Relaxed structures: amorphous SiO2/HfO2 with an oxide layer of 75% La and 25% Ta

Each slab has the added oxide between SiO2 below and HfO2 above. Learned potentials melted, quenched and relaxed it. DFT then relaxed only its middle, for up to 12 steps.

A slab (Hf24La6O110Si24Ta2), relaxed in r2SCAN:
166
Lattice="10.5 0 0 0 10.5 0 0 0 30" pbc="T T F"
O 2.996 5.014 5.204
O 5.246 6.572 5.545
O 5.366 3.873 5.605
Si 4.455 5.193 5.907
O 7.318 8.254 6.14
O 0.257 4.085 6.169
O 7.016 1.911 6.344
Si 1.819 4.564 6.272
O 10.146 8.079 6.494
Si 5.887 7.631 6.63
O 3.101 0.407 6.725
O 2.465 3.141 6.793
Si 5.922 2.995 6.865
O 1.563 6.036 6.935
O 4.772 8.794 6.883
Si 8.675 8.676 6.977
O 8.685 10.321 7.026
O 2.119 8.527 7.311
Si 8.118 1.306 7.378
Si 0.922 7.451 7.374
Si 3.167 1.871 7.473
O 9.255 2.443 7.489
Si 3.418 9.474 7.458
O 4.739 2.2 7.621
Si 10.026 3.853 7.622
O 4.248 5.209 7.565
O 6.521 4.073 7.956
O 9.201 5.213 8.022
O 6.17 6.789 8.003
O 8.483 7.932 8.403
Si 5.619 5.339 8.475
O 7.323 1.287 8.792
O 0.644 3.569 8.776
O 2.486 1.594 8.929
Si 9.276 6.598 8.921
O 0.328 7.123 8.868
O 3.622 9.763 9.061
O 1.003 10.012 9.732
Si 2.497 0.2 9.771
O 5.347 5.249 10.023
O 2.796 4.506 10.069
Si 1.226 4.154 10.219
Si 7.632 0.818 10.345
O 8.736 6.356 10.423
O 8.929 10.208 10.483
O 6.288 0.054 10.89
O 0.57 5.49 10.912
Si 10.397 9.645 10.858
Si 4.076 4.947 10.986
O 2.863 0.342 11.344
O 8.031 1.954 11.382
O 0.972 3.036 11.375
O 10.442 8.108 11.364
Si 9.957 6.529 11.48
O 3.781 6.399 11.678
O 4.488 3.817 12.024
O 4.975 8.748 12.235
O 0.436 10.46 12.23
Si 5.806 10.139 12.383
Si 1.987 0.319 12.701
Si 4.627 7.252 12.764
Si 1.073 3.236 13.01
O 9.63 6.275 13.023
O 4.973 0.721 13.312
La 9.009 1.213 13.282
O 1.973 1.813 13.339
O 5.872 6.513 13.41
O 7.1 9.993 13.394
O 1.989 4.45 13.523
O 10.152 3.104 13.714
O 2.482 9.787 13.821
La 4.135 2.968 13.968
O 3.476 7.459 13.958
La 1.054 6.543 14.441
La 7.736 6.685 14.69
Si 3.303 8.827 14.861
O 0.163 0.309 15.21
Hf 6.149 0.331 15.174
O 5.905 2.328 15.273
O 9.715 8.046 15.279
O 8.146 0.79 15.529
O 4.656 9.389 15.485
O 1.849 2.68 15.88
O 7.5 4.891 15.952
O 2.35 8.174 16.025
O 7.211 8.83 16.074
Si 1.112 1.215 16.17
O 0.694 5.247 16.22
Hf 9.199 9.625 16.255
O 2.307 0.278 16.697
La 7.591 2.989 16.894
O 6.024 0.567 17.277
O 0.048 1.865 17.261
Ta 0.85 3.756 17.26
Hf 2.287 9.147 17.824
O 0.176 9.203 17.838
Hf 6.173 9.207 17.826
O 9.731 4.012 18.276
O 8.209 9.587 18.301
O 4.187 9.021 18.453
O 2.129 4.112 18.561
O 6.475 7.34 18.924
O 2.075 7.383 19.118
O 2.267 0.183 19.342
O 7.338 3.669 19.297
La 4.307 6.316 19.337
Ta 9.66 9.083 19.453
O 9.508 7.227 19.829
O 6.064 9.9 19.844
O 4.321 3.929 19.954
O 9.582 0.422 20.115
Hf 4.194 0.138 20.204
Hf 9.393 3.818 20.215
O 0.547 2.547 20.529
Hf 2.291 3.781 20.565
O 0.506 5.074 20.629
Hf 7.44 7.021 20.632
Hf 7.463 0.48 20.751
O 5.713 1.638 20.82
Hf 6.115 3.681 20.812
Hf 1.139 6.964 20.779
O 0.61 9.044 20.825
Hf 1.09 0.632 20.861
O 5.865 5.78 20.951
O 8.181 9.008 21.145
O 2.97 1.834 21.185
O 8.415 5.347 21.223
O 2.873 5.725 21.185
O 8.312 2.296 21.258
O 3.51 9.211 21.27
O 1.853 0.322 22.84
O 7.104 0.322 22.829
O 1.854 3.801 22.838
O 7.104 3.8 22.83
O 1.866 7.311 22.835
O 7.117 7.311 22.825
O 4.381 0.313 23.034
O 9.634 0.313 23.035
O 4.383 3.806 23.034
O 9.634 3.806 23.036
O 4.393 7.31 23.023
O 9.644 7.309 23.026
Hf 3.265 2.06 23.326
Hf 8.517 2.059 23.319
Hf 3.278 5.559 23.317
Hf 8.53 5.557 23.312
Hf 3.277 9.06 23.318
Hf 8.53 9.06 23.31
Hf 0.607 0.31 24.426
Hf 5.86 0.311 24.418
Hf 0.609 3.806 24.425
Hf 5.861 3.806 24.418
Hf 0.615 7.308 24.419
Hf 5.867 7.309 24.41
O 1.903 2.062 24.807
O 4.712 2.061 24.847
O 7.154 2.061 24.798
O 9.96 2.059 24.849
O 1.911 5.558 24.789
O 4.722 5.564 24.839
O 7.162 5.558 24.781
O 9.97 5.562 24.843
O 1.911 9.062 24.791
O 4.723 9.057 24.84
O 7.162 9.062 24.779
O 9.97 9.056 24.842

A slab (Hf24La6O110Si24Ta2), relaxed in r2SCAN:
166
Lattice="10.5 0 0 0 10.5 0 0 0 30" pbc="T T F"
O 10.183 8.895 5.426
O 0.717 1.18 5.65
O 9.416 6.224 5.698
O 10.373 3.712 5.775
O 7.665 4.291 6.047
O 4.187 0.811 6.144
Si 0.645 10.102 6.122
O 5.076 3.48 6.189
Si 9.2 7.764 6.192
O 7.568 8.087 6.246
O 2.51 2.918 6.326
O 2.205 9.547 6.277
Si 9.216 4.729 6.351
Si 0.905 2.618 6.452
O 4.89 8.663 6.599
Si 3.995 2.358 6.718
Si 6.223 4.49 6.795
O 5.842 6.102 6.757
Si 3.746 9.859 6.818
Si 6.169 7.696 7.055
O 10.27 10.38 7.455
O 9.73 7.758 7.727
O 9.373 4.705 7.982
O 0.59 2.769 8.072
O 4.166 2.169 8.339
O 6.368 3.982 8.323
O 3.679 10.112 8.438
O 8.389 1.7 8.496
Si 9.988 9.17 8.469
O 6.127 0.39 8.62
O 6.428 7.874 8.679
Si 10.389 3.931 8.994
Si 4.596 0.791 9.101
O 0.977 9.071 9.089
O 8.571 9.499 9.146
Si 7.667 0.377 9.167
O 0.935 4.963 9.626
Si 6.452 4.33 9.888
Si 8.537 2.359 10.014
O 6.447 5.871 10.197
O 10.055 2.853 10.265
O 7.906 3.789 10.277
Si 6.289 7.444 10.251
O 4.231 0.938 10.647
O 2.453 3.007 10.559
O 7.828 1.051 10.692
Si 1.166 9.326 10.706
O 3.075 5.727 10.818
Si 1.918 4.558 10.881
O 1.647 0.389 10.978
O 5.525 3.627 11.011
O 4.83 7.736 10.968
O 7.53 8.033 11.121
Si 2.829 1.553 11.196
O 2.265 8.303 11.316
O 10.19 8.938 11.368
Si 3.404 7.145 11.543
Si 8.719 8.575 12.109
O 1.121 4.524 12.252
Si 5.877 3.915 12.605
O 2.9 1.829 12.77
O 8.06 9.9 12.791
O 5.253 5.391 12.959
O 7.399 3.988 13.088
La 0.376 2.579 13.165
O 3.246 6.881 13.178
O 5.106 2.796 13.448
O 9.037 7.643 13.392
O 10.482 0.109 13.656
O 8.588 1.84 13.71
Si 8.883 0.279 13.899
Si 4.04 5.671 13.996
Si 3.594 2.606 14.137
O 3.26 4.271 14.268
La 0.712 8.414 14.459
O 1.963 2.246 14.847
O 2.653 9.705 14.908
Hf 7.927 3.44 14.967
La 7.393 7.908 15.336
O 4.143 1.59 15.354
O 9.957 3.225 15.362
O 4.596 6.284 15.403
O 8.469 10.171 15.355
O 7.214 5.331 15.529
O 5.641 9.382 15.725
O 6.758 2.232 15.883
Ta 2.287 0.685 15.951
O 1.723 7.279 16.14
O 9.651 8.011 16.428
O 0.631 10.422 16.477
Hf 5.671 0.734 16.561
La 3.799 8.227 16.822
Hf 5.775 5.228 16.861
O 4.277 3.979 17.066
O 3.554 0.133 17.322
Ta 10.286 3.142 17.256
O 8.461 3.841 17.317
O 0.717 4.822 17.315
Hf 9.257 9.968 17.319
O 1.601 2.284 17.483
O 5.849 7.056 17.656
Hf 0.628 7.133 17.776
O 7.243 9.962 17.793
Hf 2.617 4.091 18.023
O 9.509 1.372 18.084
O 5.693 1.293 18.505
O 2.659 6.068 18.504
O 9.35 6.366 18.646
O 2.05 8.51 18.668
O 6.363 4.917 18.841
O 9.964 8.901 18.881
Hf 8.418 4.622 19.19
O 10.173 3.504 19.312
La 2.524 0.763 19.507
O 3.164 3.088 19.575
O 4.673 8.481 19.616
Hf 6.207 10.114 19.66
Hf 5.995 6.877 19.803
O 7.35 8.405 20.027
Hf 2.734 7.28 20.104
Hf 9.364 1.768 20.151
La 5.442 2.974 20.174
Hf 9.263 7.614 20.224
O 7.834 3.143 20.355
O 0.77 6.786 20.423
O 7.762 0.532 20.597
O 0.554 0.754 20.642
O 4.334 5.989 20.628
O 4.537 0.594 20.652
O 7.83 6.024 20.658
O 2.519 1.992 22.281
O 6.018 1.989 22.281
O 9.524 1.994 22.283
O 2.517 7.241 22.279
O 6.022 7.238 22.277
O 9.529 7.244 22.28
O 2.515 4.714 22.478
O 6.018 4.711 22.474
O 9.519 4.714 22.474
O 2.52 9.964 22.481
O 6.019 9.961 22.475
O 9.521 9.964 22.48
Hf 0.77 0.579 22.767
Hf 4.268 0.578 22.766
Hf 7.768 0.576 22.766
Hf 0.768 5.831 22.764
Hf 4.266 5.826 22.76
Hf 7.767 5.826 22.762
Hf 2.515 3.241 23.866
Hf 6.015 3.24 23.866
Hf 9.518 3.243 23.866
Hf 2.519 8.49 23.866
Hf 6.019 8.488 23.864
Hf 9.522 8.492 23.868
O 0.768 1.949 24.239
O 4.267 1.944 24.239
O 7.764 1.945 24.238
O 0.769 7.197 24.24
O 4.27 7.193 24.233
O 7.769 7.195 24.233
O 0.764 4.392 24.293
O 4.267 4.386 24.287
O 7.767 4.387 24.289
O 0.771 9.64 24.296
O 4.271 9.634 24.291
O 7.767 9.636 24.292

A slab (Hf24La6O110Si24Ta2), relaxed in r2SCAN:
166
Lattice="10.5 0 0 0 10.5 0 0 0 30" pbc="T T F"
O 1.71 0.561 5.419
O 2.025 3.406 5.547
O 2.77 6.049 5.809
O 9.518 6.581 5.799
O 8.828 3.955 5.858
O 4.935 7.755 5.922
O 2.35 8.626 5.927
O 10.242 9.147 5.893
Si 1.447 2 6.14
O 10.325 1.927 6.263
Si 1.227 9.735 6.262
O 7.623 1.511 6.368
Si 3.375 7.465 6.378
Si 2.111 4.739 6.523
O 7.717 8.217 6.474
Si 8.882 2.516 6.635
Si 9.522 5.212 6.642
Si 9.323 7.994 6.581
Si 6.15 8.318 6.894
O 0.576 4.932 7.021
O 5.924 9.937 6.986
Si 6.875 0.625 7.534
O 2.175 1.933 7.597
O 3.033 4.495 7.819
O 1.116 10.161 7.852
O 8.635 5.38 8.009
O 3.365 7.484 8.003
O 9.944 7.774 8.088
O 8.842 2.826 8.233
O 5.944 7.46 8.274
O 8.086 10.448 8.379
O 5.98 1.523 8.526
Si 1.67 0.915 8.75
Si 8.258 4.146 8.985
Si 4.543 7.228 9.092
O 6.67 3.954 9.208
Si 3.478 4.453 9.329
O 0.786 1.999 9.637
Si 5.77 2.668 9.626
O 4.231 3.075 9.625
O 4.489 5.67 9.553
Si 10.008 8.406 9.565
O 10.199 10.057 9.741
O 2.738 0.325 9.861
Si 8.586 10.193 9.901
O 2.107 4.352 10.169
O 8.466 8.551 10.172
O 8.864 4.488 10.438
O 0.684 7.845 10.517
O 4.18 7.919 10.506
Si 1.415 3.02 10.731
O 8.199 0.729 11.064
O 6.001 2.03 11.084
Si 2.655 0.526 11.506
O 2.314 2.107 11.738
O 0.342 3.564 11.773
O 6.242 9.843 11.816
Si 6.775 0.888 11.892
Si 1.017 8.624 11.916
Si 9.361 4.34 11.992
Si 3.792 7.213 11.956
O 1.218 10.244 11.953
O 3.345 5.744 12.299
O 2.433 8.063 12.464
O 3.715 0.07 12.575
O 9.859 5.619 12.799
O 8.649 3.205 12.855
O 5.038 7.695 12.898
O 10.362 8.251 12.961
Si 6.183 8.816 13.065
O 7.677 8.18 13.313
O 6.754 1.25 13.45
La 10.415 1.908 13.583
La 1.457 5.501 13.811
Si 9.109 8.758 13.839
O 9.21 10.366 13.971
O 5.8 9.473 14.512
La 3.034 9.505 14.644
O 1.427 3.322 14.659
Ta 6.157 0.935 15.235
O 1.848 7.491 15.152
O 1.167 0.163 15.418
O 9.256 8.386 15.428
O 6.1 2.738 15.635
O 5.871 5.985 15.858
O 4.467 0.523 16.048
O 9.708 1.909 15.962
Hf 9.876 10.321 16.083
O 7.624 0.408 16.251
La 7.005 7.857 16.358
O 1.365 5.34 16.586
Hf 5.777 4.357 16.806
La 1.667 3.025 16.88
Ta 1.693 7.119 17.043
O 2.936 8.827 17.058
O 3.859 4.141 17.425
O 7.873 4.082 17.352
Hf 8.423 2.133 17.522
O 5.885 9.169 17.886
O 9.576 0.139 18.046
O 0.207 7.687 17.954
Hf 4.105 10.094 17.96
O 7.929 7.152 18.329
O 2.99 1.275 18.429
O 6.616 1.859 18.402
O 2.809 6.695 18.609
O 10.031 2.53 18.742
O 5.856 5.238 18.717
Hf 7.888 5.275 19.07
Hf 3.873 5.014 19.318
O 9.951 5.253 19.341
O 1.978 3.775 19.746
O 3.994 9.214 19.77
Hf 9.936 0.073 20.018
Hf 9.986 7.362 19.987
La 6.501 8.354 20.061
O 4.628 3.419 20.238
O 0.903 9.028 20.177
O 8.779 8.994 20.181
Hf 3.021 2.04 20.256
Hf 6.456 2.296 20.311
Hf 10.337 3.58 20.332
O 8.06 3.653 20.314
Hf 2.678 7.883 20.357
O 8.177 1.031 20.737
O 1.056 1.339 20.748
O 4.369 6.499 20.698
O 4.803 1.048 20.787
O 1.174 6.486 20.825
O 8.143 6.478 20.779
O 2.916 2.44 22.405
O 6.416 2.448 22.411
O 9.91 2.444 22.399
O 2.925 7.689 22.401
O 6.431 7.696 22.405
O 9.915 7.69 22.396
O 2.921 5.162 22.601
O 6.42 5.168 22.608
O 9.92 5.162 22.597
O 2.923 10.413 22.593
O 6.421 10.417 22.6
O 9.918 10.417 22.59
Hf 1.169 1.029 22.878
Hf 4.671 1.032 22.891
Hf 8.169 1.036 22.885
Hf 1.17 6.275 22.883
Hf 4.671 6.28 22.89
Hf 8.174 6.283 22.887
Hf 2.917 3.691 23.993
Hf 6.418 3.697 23.997
Hf 9.917 3.692 23.989
Hf 2.923 8.943 23.983
Hf 6.426 8.945 23.989
Hf 9.921 8.944 23.979
O 1.171 7.647 24.349
O 1.162 2.395 24.354
O 4.664 2.398 24.367
O 8.169 2.402 24.363
O 1.168 4.838 24.417
O 4.665 4.841 24.421
O 8.171 4.846 24.418
O 4.676 7.648 24.36
O 8.181 7.652 24.362
O 1.172 10.089 24.404
O 4.671 10.089 24.413
O 8.174 10.095 24.411

A slab (Hf24La6O110Si24Ta2), relaxed in r2SCAN:
166
Lattice="10.5 0 0 0 10.5 0 0 0 30" pbc="T T F"
O 8.546 9.016 5.315
O 9.991 1.163 5.512
O 8.214 6.169 5.545
O 1.482 3.083 5.941
O 9.409 3.753 5.958
O 6.736 4.058 6.141
Si 7.879 7.685 6.079
Si 9.007 10.452 6.067
O 2.165 5.665 6.224
O 6.249 7.796 6.234
O 7.59 0.715 6.284
Si 10.462 2.546 6.301
Si 8.198 4.75 6.388
O 3.49 7.952 6.528
O 4.088 3.887 6.561
Si 2.477 4.132 6.709
O 5.176 10.099 6.75
Si 4.969 8.501 6.972
Si 2.273 7.023 7.122
Si 5.566 3.624 7.19
O 0.841 7.789 7.172
Si 6.334 0.602 7.302
O 9.816 9.944 7.392
O 5.664 2.043 7.502
O 8.616 7.689 7.517
O 10.492 2.224 7.884
Si 10.016 8.405 7.893
O 8.33 4.993 8.005
O 2.137 4.033 8.294
O 5.89 4.426 8.588
O 2.608 6.528 8.647
O 4.992 8.235 8.561
O 6.987 0.029 8.667
O 2.413 1.081 8.959
Si 0.915 1.673 9.082
Si 7.31 4.896 9.269
Si 3.605 7.71 9.44
O 10.334 8.184 9.433
O 2.72 9.088 9.539
Si 1.696 4.483 9.815
Si 3.199 0.063 10.048
O 4.801 10.465 10.012
O 0.059 0.754 10.122
O 0.56 5.609 10.13
O 7.07 6.284 10.053
Si 6.412 10.21 10.135
O 0.915 2.953 10.259
O 7.899 3.823 10.286
O 3.027 4.499 10.69
Si 0.062 7.143 10.652
O 6.975 8.816 10.705
O 3.742 7.116 10.92
O 6.913 0.915 11.074
O 4.8 2.564 11.287
Si 7.477 7.327 11.258
Si 0.043 1.775 11.385
O 9.125 7.196 11.389
O 2.793 0.548 11.522
O 1.239 7.724 11.578
O 9.153 2.304 11.797
Si 8.217 3.604 11.861
Si 3.846 3.744 11.89
Si 5.99 1.759 12.095
Si 2.735 7.474 12.237
O 6.881 3.029 12.609
O 0.743 1.337 12.72
O 2.686 2.957 12.712
O 6.783 7.125 12.676
O 8.736 4.781 12.756
Si 2.365 1.364 12.881
O 4.589 4.692 12.928
O 3.535 8.645 12.947
O 5.571 0.805 13.304
O 2.362 6.322 13.336
La 5.492 8.728 14.045
O 2.835 1.002 14.334
O 0.944 9.24 14.278
La 7.019 4.952 14.38
Hf 3.601 5.379 14.708
La 0.334 7.242 14.913
O 4.947 6.694 15.116
O 8.344 6.686 15.327
O 7.438 2.821 15.414
La 5.204 1.868 15.455
O 4.904 4.112 15.602
Hf 2.031 10.037 15.658
O 4.14 9.822 15.772
O 2.434 5.252 16.306
O 6.636 8.776 16.542
O 1.754 8.32 16.642
O 9.676 8.699 16.569
O 0.947 0.757 16.814
La 8.974 1.81 16.812
Ta 8.134 7.668 16.915
O 10.478 6.158 17.092
O 0.281 3.279 17.171
O 5.844 0.983 17.36
Hf 4.949 9.482 17.609
La 5.042 5.485 17.681
Ta 1.067 4.813 17.887
O 7.147 6.309 17.947
O 4.221 7.741 18.246
Hf 0.539 8.015 18.216
O 3.188 0.178 18.414
O 8.143 0.314 18.535
Hf 1.51 1.495 18.614
O 7.989 3.046 18.588
O 2.489 3.315 18.588
O 9.014 7.639 18.745
O 5.273 3.526 18.897
O 1.842 6.597 18.926
Hf 6.534 1.659 19.165
O 0.374 9.676 19.338
O 0.093 4.564 19.505
O 5.606 9.958 19.47
O 10.322 1.73 19.671
O 5.519 6.488 20.022
Hf 7.484 6.871 20.014
Hf 3.559 6.991 20.149
Hf 3.807 3.287 20.241
Hf 9.137 3.424 20.201
Hf 9.152 10.357 20.154
Hf 3.928 0.013 20.348
O 2.55 1.614 20.622
O 5.103 1.696 20.603
O 3.061 5.105 20.726
O 8 5.103 20.731
O 7.953 1.621 20.778
O 7.921 8.737 20.778
O 2.909 8.755 20.758
O 3.942 3.414 22.399
O 9.192 3.416 22.407
O 3.944 6.913 22.398
O 9.194 6.911 22.405
O 3.943 10.41 22.398
O 9.195 10.412 22.407
O 1.414 3.417 22.595
O 6.666 3.419 22.598
O 1.416 6.916 22.596
O 6.668 6.919 22.599
O 1.415 10.418 22.597
O 6.667 10.419 22.597
Hf 2.529 1.668 22.882
Hf 7.781 1.668 22.889
Hf 2.53 5.167 22.883
Hf 7.782 5.168 22.891
Hf 2.531 8.667 22.883
Hf 7.783 8.668 22.89
Hf 5.195 3.417 23.984
Hf 10.447 3.417 23.989
Hf 5.195 6.917 23.984
Hf 10.447 6.916 23.989
Hf 5.194 10.416 23.983
Hf 10.447 10.417 23.99
O 1.093 1.668 24.41
O 3.9 1.665 24.353
O 6.341 1.667 24.411
O 9.151 1.668 24.362
O 1.095 5.166 24.409
O 3.902 5.168 24.354
O 6.341 5.167 24.412
O 9.152 5.169 24.365
O 1.093 8.668 24.409
O 3.901 8.665 24.356
O 6.341 8.669 24.411
O 9.153 8.664 24.363

A slab (Hf24La6O110Si24Ta2), relaxed in r2SCAN:
166
Lattice="10.5 0 0 0 10.5 0 0 0 30" pbc="T T F"
O 1.194 2.421 5.336
O 9.444 0.815 5.696
O 1.853 4.984 5.719
O 3.773 2.955 5.761
O 1.628 7.661 5.814
O 3.962 6.274 6.04
O 5.391 8.342 5.97
O 7.312 9.922 5.995
O 5.031 0.62 6.11
Si 2.246 3.444 6.054
O 1.341 10.381 6.115
Si 0.433 1.247 6.158
O 9.752 8.802 6.284
Si 2.404 6.354 6.409
O 6.418 5.698 6.541
Si 8.786 10.09 6.547
Si 0.856 8.887 6.552
Si 5.823 9.786 6.583
Si 4.861 2.137 6.668
O 6.269 3.005 6.68
Si 5.295 6.881 6.684
Si 6.443 4.4 7.533
O 0.125 1.775 7.661
O 2.088 3.343 7.653
O 2.34 6.485 8.038
O 1.108 8.76 8.15
O 4.353 1.982 8.219
O 5.719 9.681 8.212
O 8.699 10.322 8.163
O 5.27 7.155 8.285
O 5.158 4.375 8.529
Si 0.986 2.712 8.641
O 7.704 4.504 8.564
Si 1.553 7.498 9.051
Si 5.941 8.342 9.141
Si 4.443 3.187 9.304
O 0.121 3.906 9.288
O 7.508 8.391 9.443
O 0.394 6.594 9.71
Si 8.119 9.911 9.662
O 1.671 1.695 9.758
O 3.174 3.928 9.968
O 7.125 0.627 10.106
Si 7.779 4.593 10.177
O 2.493 8.055 10.214
Si 0.144 5.13 10.351
O 5.295 2.514 10.486
O 5.073 8.613 10.468
O 7.89 3.038 10.692
Si 6.727 1.948 10.945
O 9.128 5.218 10.887
O 6.602 5.334 10.932
Si 3.612 8.758 11.143
O 8.86 9.605 11.118
Si 2.204 1.188 11.221
O 3.181 10.368 11.236
Si 2.713 4.087 11.513
O 1.212 4.731 11.499
O 2.736 2.527 12.036
O 0.882 0.781 12.074
O 3.671 5.097 12.295
O 3.697 7.868 12.501
O 6.579 1.961 12.565
Si 8.183 9.394 12.616
O 6.662 9.964 12.68
La 7.084 4.903 13.139
Si 3.862 6.419 13.288
O 8.104 7.965 13.369
Si 6.083 0.718 13.574
O 9.212 10.213 13.62
Ta 0.128 0.906 13.775
O 5.318 6.141 13.96
O 4.586 0.883 14.053
O 10.044 2.551 14.227
O 2.679 6.368 14.369
O 7.105 0.807 14.828
O 7.834 5.952 15.042
O 1.317 0.37 15.081
O 7.585 3.43 15.147
Ta 7.643 7.79 15.324
O 0.279 5.047 15.368
O 6.083 8.874 15.505
Si 7.215 2.008 15.885
Hf 2.057 5.491 16.002
La 3.57 1.675 16.051
Hf 9.631 3.645 16.086
O 3.521 4.086 16.112
O 9.02 8.444 16.415
O 5.781 2.313 16.588
La 5.796 4.868 16.598
O 8.54 1.701 16.783
La 0.8 9.2 16.784
O 1.678 7.21 16.93
O 6.748 7.038 17.009
O 0.73 2.981 17.14
O 3.665 9.916 17.203
O 4.186 6.712 17.329
Hf 5.21 8.49 17.3
O 8.587 4.547 17.549
O 0.624 0.392 18.528
O 3.001 1.714 18.564
O 6.707 9.092 18.673
La 8.537 0.347 18.843
O 1.542 5.343 18.761
Hf 2.837 6.91 18.834
La 8.216 6.947 18.785
Hf 1.086 2.332 18.951
O 6.482 5.047 18.957
O 1.783 8.657 18.996
O 6.903 2.037 19.076
Hf 3.078 10.336 19.237
Hf 8.135 3.67 19.34
O 4.292 8.522 19.319
O 9.611 2.372 19.539
O 9.471 8.75 19.692
O 9.299 5.244 20.113
O 3.884 6.124 20.295
O 4.604 0.217 20.479
O 4.524 3.404 20.583
Hf 0.697 5.18 20.576
Hf 5.875 8.974 20.569
Hf 5.712 1.897 20.665
Hf 5.463 5.139 20.68
Hf 0.658 8.87 20.653
O 1.471 3.425 20.803
O 6.757 7.121 20.918
O 1.468 7.058 21.033
O 1.873 10.412 20.994
O 7.126 0.02 21.054
O 7.096 3.571 21.149
O 0.565 1.782 22.736
O 5.815 1.781 22.738
O 0.564 5.284 22.735
O 5.814 5.284 22.736
O 0.564 8.784 22.735
O 5.814 8.781 22.735
O 3.093 1.775 22.932
O 8.343 1.776 22.933
O 3.093 5.274 22.932
O 8.343 5.274 22.934
O 3.093 8.775 22.932
O 8.342 8.775 22.931
Hf 1.979 0.025 23.221
Hf 7.229 0.025 23.22
Hf 1.98 3.525 23.22
Hf 7.23 3.527 23.221
Hf 1.98 7.025 23.218
Hf 7.23 7.025 23.22
Hf 4.566 1.774 24.322
Hf 9.816 1.776 24.322
Hf 4.565 5.274 24.321
Hf 9.816 5.275 24.32
Hf 4.566 8.774 24.32
Hf 9.816 8.775 24.321
O 0.611 0.03 24.694
O 3.421 0.024 24.746
O 5.861 0.027 24.692
O 8.671 0.025 24.745
O 0.611 3.53 24.69
O 3.42 3.524 24.747
O 5.861 3.529 24.693
O 8.671 3.525 24.749
O 0.611 7.03 24.691
O 3.42 7.024 24.744
O 5.861 7.03 24.693
O 8.671 7.025 24.746
